Relaxed crystal structures

Cs2RbYI6 (Fm-3m), relaxed in r2SCAN:
{"group": "Fm-3m", "cell": {"a": 12.911}, "sites": [["Cs", "8c", 0.25, 0.25, 0.25], ["Rb", "4a", 0, 0, 0], ["Y", "4b", 0.5, 0.5, 0.5], ["I", "24e", 0.2667, 0, 0]]}

Cs2AgRhI6 (Fm-3m), relaxed in r2SCAN:
{"group": "Fm-3m", "cell": {"a": 11.484}, "sites": [["Cs", "8c", 0.25, 0.25, 0.25], ["Rh", "4a", 0, 0, 0], ["Ag", "4b", 0.5, 0.5, 0.5], ["I", "24e", 0.2375, 0, 0]]}

Cs2CuRhI6 (Fm-3m), relaxed in r2SCAN:
{"group": "Fm-3m", "cell": {"a": 11.259}, "sites": [["Cs", "8c", 0.25, 0.25, 0.25], ["Rh", "4a", 0, 0, 0], ["Cu", "4b", 0.5, 0.5, 0.5], ["I", "24e", 0.2442, 0, 0]]}

Cs2SnGeI6 (Fm-3m), relaxed in r2SCAN:
{"group": "Fm-3m", "cell": {"a": 12.154}, "sites": [["Cs", "8c", 0.25, 0.25, 0.25], ["Ge", "4a", 0, 0, 0], ["Sn", "4b", 0.5, 0.5, 0.5], ["I", "24e", 0.2444, 0, 0]]}
